Relaxed surfaces of PtGe (Pnma)

Miller indices refer to the conventional cell with roughly a = 5.7 Å, b = 3.7 Å, c = 6.1 Å. A slab's termination, or an adsorbate's site, needn't be the most stable one. Unless it was free, the lattice is the bulk crystal's, which may come from another functional.

A (011) slab with CO added as an adsorbate (CGe24OPt24), relaxed in RPBE with the first 24 atoms held:
50
Lattice="5.8677 7.2752 0 -5.8677 7.2752 0 0 0 22.8522" pbc="T T F"
Ge -1.095 4.48 5.848
Ge -1.838 8.118 5.848
Ge 4.029 8.118 5.848
Ge -1.095 11.755 5.848
Pt -0.042 2.303 6.963
Pt -2.892 5.94 6.963
Pt 2.975 5.94 6.963
Pt -0.042 9.578 6.963
Pt -0.07 6.66 7.107
Pt -2.864 10.297 7.107
Pt 3.003 10.297 7.107
Pt -0.07 13.935 7.107
Ge 1.074 4.485 7.784
Ge -4.008 8.122 7.784
Ge 1.859 8.122 7.784
Ge 1.074 11.76 7.784
Ge -1.176 2.653 9.155
Ge -1.758 6.29 9.155
Ge 4.11 6.29 9.155
Ge -1.176 9.928 9.155
Pt -0.067 0.579 10.22
Pt -2.867 4.216 10.22
Pt 3 4.216 10.22
Pt -0.067 7.854 10.22
Pt 0.077 4.74 10.142
Pt -3.002 8.375 10.126
Pt 0.068 12.013 10.138
Pt 2.848 8.399 10.162
Ge 1.17 2.665 11.192
Ge -4.091 6.303 11.188
Ge 1.772 6.318 11.196
Ge 1.161 9.959 11.336
Ge -1.794 4.478 12.512
Ge -1.761 11.731 12.517
Ge -0.989 8.121 12.579
Ge 4.845 8.121 12.57
Pt -2.974 9.56 13.127
Pt 0.135 5.939 13.24
Pt 0.151 13.227 13.228
Pt 2.915 9.575 13.295
Pt 0.063 3.02 13.406
Pt 3.004 6.614 13.356
Pt -2.91 6.669 13.364
Pt 0.103 10.292 13.707
Ge 1.896 4.448 14.47
Ge -4.712 8.119 14.487
Ge 1.277 7.958 14.601
Ge 2.105 11.795 14.56
C -0.585 10.408 15.514
O -0.958 10.452 16.605

A (011) slab with CO added as an adsorbate (CGe24OPt24), relaxed in RPBE with the first 24 atoms held:
50
Lattice="5.8677 7.2752 0 -5.8677 7.2752 0 0 0 22.8522" pbc="T T F"
Ge -1.095 4.48 5.848
Ge -1.838 8.118 5.848
Ge 4.029 8.118 5.848
Ge -1.095 11.755 5.848
Pt -0.042 2.303 6.963
Pt -2.892 5.94 6.963
Pt 2.975 5.94 6.963
Pt -0.042 9.578 6.963
Pt -0.07 6.66 7.107
Pt -2.864 10.297 7.107
Pt 3.003 10.297 7.107
Pt -0.07 13.935 7.107
Ge 1.074 4.485 7.784
Ge -4.008 8.122 7.784
Ge 1.859 8.122 7.784
Ge 1.074 11.76 7.784
Ge -1.176 2.653 9.155
Ge -1.758 6.29 9.155
Ge 4.11 6.29 9.155
Ge -1.176 9.928 9.155
Pt -0.067 0.579 10.22
Pt -2.867 4.216 10.22
Pt 3 4.216 10.22
Pt -0.067 7.854 10.22
Pt 0.081 4.755 10.135
Pt -3.015 8.388 10.149
Pt 0.073 12.027 10.133
Pt 2.859 8.394 10.162
Ge -4.103 6.319 11.205
Ge 1.772 6.308 11.228
Ge 1.145 9.963 11.178
Ge 1.165 2.684 11.275
Ge -1.834 4.488 12.51
Ge 4.805 8.043 12.523
Ge -1.025 8.127 12.594
Ge -1.81 11.707 12.564
Pt -3.008 9.55 13.234
Pt 0.099 13.194 13.242
Pt 0.095 5.926 13.251
Pt -2.916 6.643 13.383
Pt 2.919 6.628 13.424
Pt 0.159 10.293 13.422
Pt 0.017 2.968 13.639
Pt 3.044 9.588 13.582
Ge 1.897 4.46 14.552
Ge -4.672 8.018 14.575
Ge 1.116 8.081 14.571
Ge 1.831 11.85 14.598
C -1.418 2.708 15.104
O -1.523 2.691 16.276
